Relaxed crystal structures

C12F10 (Fdd2), relaxed in r2SCAN+rVV10:
{"group": "Fdd2", "cell": {"a": 13.218, "b": 25.216, "c": 6.154}, "sites": [["C", "16b", 0.0454, 0.0169, 0], ["C", "16b", 0.032, 0.3319, 0.2463], ["C", "16b", 0.067, 0.0512, 0.1713], ["C", "16b", 0.051, 0.298, 0.0739], ["C", "16b", 0.1141, 0.016, 0.8281], ["C", "16b", 0.0981, 0.3333, 0.4212], ["F", "16b", 0.013, 0.2039, 0.4069], ["F", "16b", -0.0036, 0.4448, 0.8383], ["F", "16b", 0.0486, 0.1368, 0.7429], ["F", "16b", 0.0815, 0.3667, 0.5852], ["F", "16b", 0.1005, 0.4822, 0.1638]]}

SiC (P63mc), relaxed in r2SCAN+rVV10:
{"group": "P6_3mc", "cell": {"a": 3.075, "c": 10.067}, "sites": [["Si", "2a", 0, 0, 0.1875], ["Si", "2b", "1/3", "2/3", 0.4374], ["C", "2a", 0, 0, 0.0001], ["C", "2b", "1/3", "2/3", 0.2494]]}

C6Cl6 (P21/c), relaxed in r2SCAN+rVV10:
{"group": "P2_1/n", "cell": {"a": 7.927, "b": 3.718, "c": 14.575, "beta": 87.3}, "sites": [["C", "4e", 0.1562, 0.1093, 0.0313], ["C", "4e", 0.0339, -0.0377, 0.0928], ["C", "4e", -0.1225, -0.1455, 0.0616], ["Cl", "4e", 0.3461, 0.2481, 0.0695], ["Cl", "4e", 0.0775, -0.0919, 0.2056], ["Cl", "4e", -0.2722, -0.3179, 0.1377]]}

C4H (P-3m1), relaxed in r2SCAN+rVV10:
{"group": "P-3m1", "cell": {"a": 2.517, "c": 10.794}, "sites": [["C", "2c", 0, 0, 0.0714], ["C", "2d", "1/3", "2/3", 0.1189], ["C", "2d", "1/3", "2/3", 0.2623], ["C", "2d", "2/3", "1/3", 0.3074], ["H", "2d", "2/3", "1/3", 0.4097]]}

GeSi7C8 (P3m1), relaxed in r2SCAN+rVV10:
{"group": "P3m1", "cell": {"a": 6.18, "c": 5.076}, "sites": [["Ge", "1a", 0, 0, 0], ["Si", "3d", 0.4998, 0.5002, -0.0024], ["Si", "3d", 0.1679, 0.8321, 0.4989], ["Si", "1c", "2/3", "1/3", 0.4973], ["C", "1a", 0, 0, 0.3886], ["C", "3d", 0.5002, 0.4998, 0.3722], ["C", "3d", 0.1715, 0.8285, 0.8709], ["C", "1c", "2/3", "1/3", 0.873]]}

SiC (P63mc), relaxed in r2SCAN+rVV10:
{"group": "P6_3mc", "cell": {"a": 3.072, "c": 5.044}, "sites": [["Si", "2b", "1/3", "2/3", 0], ["C", "2b", "1/3", "2/3", 0.3758]]}

Ge3Si37C40 (Cm), relaxed in r2SCAN+rVV10:
{"group": "Cm", "cell": {"a": 10.691, "b": 12.344, "c": 12.751, "beta": 98.03}, "sites": [["Ge", "2a", 0.7305, 0, 0.3999], ["Ge", "4b", 0.9842, 0.126, 0.3998], ["Si", "2a", 0.236, 0, 0.3996], ["Si", "4b", 0.7331, 0.2512, 0.3995], ["Si", "4b", 0.9821, 0.3749, 0.3996], ["Si", "2a", 0, 0, -0.0003], ["Si", "2a", 0.5001, 0, 0.0003], ["Si", "4b", -0.0003, 0.2497, 0], ["Si", "4b", 0.2501, 0.1247, -0.0004], ["Si", "4b", 0.2496, 0.3747, -0.0001], ["Si", "2a", 0.8658, 0, 0.1974], ["Si", "2a", 0.3671, 0, 0.1999], ["Si", "4b", 0.8659, 0.2506, 0.199], ["Si", "4b", 0.1175, 0.1246, 0.199], ["Si", "4b", 0.1158, 0.374, 0.1993], ["Si", "2a", 0.5993, 0, 0.6013], ["Si", "2a", 0.101, 0, 0.6024], ["Si", "4b", 0.6004, 0.2495, 0.6013], ["Si", "4b", 0.85, 0.1254, 0.6024], ["Si", "4b", 0.8499, 0.3749, 0.6001], ["Si", "2a", 0.7997, 0, 0.8008], ["Si", "2a", 0.3004, 0, 0.8004], ["Si", "4b", 0.8, 0.2501, 0.8007], ["Si", "4b", 0.0502, 0.1252, 0.8006], ["Si", "4b", 0.0497, 0.375, 0.8006], ["C", "2a", 0.8899, 0, 0.3447], ["C", "2a", 0.3934, 0, 0.35], ["C", "4b", 0.8882, 0.2539, 0.3481], ["C", "4b", 0.1473, 0.124, 0.3481], ["C", "4b", 0.1376, 0.3699, 0.3483], ["C", "2a", 0.0251, 0, 0.1498], ["C", "2a", 0.5253, 0, 0.1506], ["C", "4b", 0.0246, 0.2493, 0.15], ["C", "4b", 0.2753, 0.1245, 0.1493], ["C", "4b", 0.2743, 0.3745, 0.1499], ["C", "2a", 0.7591, 0, 0.5554], ["C", "2a", 0.2582, 0, 0.5499], ["C", "4b", 0.7582, 0.2499, 0.5499], ["C", "4b", 0.0091, 0.1249, 0.5554], ["C", "4b", 0.0082, 0.3749, 0.5499], ["C", "2a", 0.6245, 0, 0.7514], ["C", "2a", 0.1258, 0, 0.752], ["C", "4b", 0.6253, 0.2496, 0.7513], ["C", "4b", 0.8751, 0.1252, 0.7521], ["C", "4b", 0.8749, 0.3749, 0.7505], ["C", "2a", 0.8247, 0, 0.9504], ["C", "2a", 0.3254, 0, 0.9498], ["C", "4b", 0.8249, 0.2501, 0.9501], ["C", "4b", 0.0751, 0.125, 0.95], ["C", "4b", 0.0746, 0.3749, 0.9502]]}

GeSi15C16 (P3m1), relaxed in r2SCAN+rVV10:
{"group": "P3m1", "cell": {"a": 6.168, "c": 10.098}, "sites": [["Ge", "1c", "2/3", "1/3", 0.4374], ["Si", "3d", 0.1671, 0.8329, 0.4378], ["Si", "1a", 0, 0, 0.1877], ["Si", "3d", 0.4995, 0.5005, 0.1862], ["Si", "1a", 0, 0, 0.6873], ["Si", "3d", 0.4993, 0.5007, 0.6886], ["Si", "1b", "1/3", "2/3", 0.9373], ["Si", "3d", 0.8334, 0.1666, 0.9373], ["C", "3d", 0.4953, 0.5047, 0.5025], ["C", "1a", 0, 0, 0.4998], ["C", "1c", "2/3", "1/3", 0.2428], ["C", "3d", 0.1668, 0.8332, 0.2495], ["C", "1a", 0, 0, 0.0002], ["C", "3d", 0.4997, 0.5003, -0.0006], ["C", "1b", "1/3", "2/3", 0.7509], ["C", "3d", 0.8334, 0.1666, 0.7494]]}
